Relaxed structures: MgPt5Al2

In MgPt5Al2, every Pt atom was replaced by Ni or Pd. Each began in the structure of MgPt5Al2, and the atoms and the lattice relaxed within its symmetry.

MgPt5Al2 (I4/mmm), relaxed in PBEsol (VASP):
{"group": "I4/mmm", "cell": {"a": 4.017, "c": 14.535}, "sites": [["Al", "4e", 0, 0, 0.2509], ["Mg", "2a", 0, 0, 0], ["Pt", "2b", 0, 0, 0.5], ["Pt", "8g", 0, 0.5, 0.1385]]}

MgNi5Al2 (I4/mmm), relaxed in PBEsol (VASP):
{"group": "I4/mmm", "cell": {"a": 3.93, "c": 12.116}, "sites": [["Al", "4e", 0, 0, 0.2532], ["Mg", "2a", 0, 0, 0], ["Ni", "2b", 0, 0, 0.5], ["Ni", "8g", 0, 0.5, 0.1313]]}

MgNi5Al2 (I4/mmm), held on the lattice of MgPt5Al2, relaxed in r2SCAN (VASP):
{"group": "I4/mmm", "cell": {"a": 4.032, "c": 14.593}, "sites": [["Al", "4e", 0, 0, 0.2512], ["Mg", "2a", 0, 0, 0], ["Ni", "2b", 0, 0, 0.5], ["Ni", "8g", 0, 0.5, 0.142]]}

MgNi5Al2 (I4/mmm), held on the lattice of MgPt5Al2, relaxed in PBEsol (VASP):
{"group": "I4/mmm", "cell": {"a": 4.017, "c": 14.535}, "sites": [["Al", "4e", 0, 0, 0.2513], ["Mg", "2a", 0, 0, 0], ["Ni", "2b", 0, 0, 0.5], ["Ni", "8g", 0, 0.5, 0.1406]]}
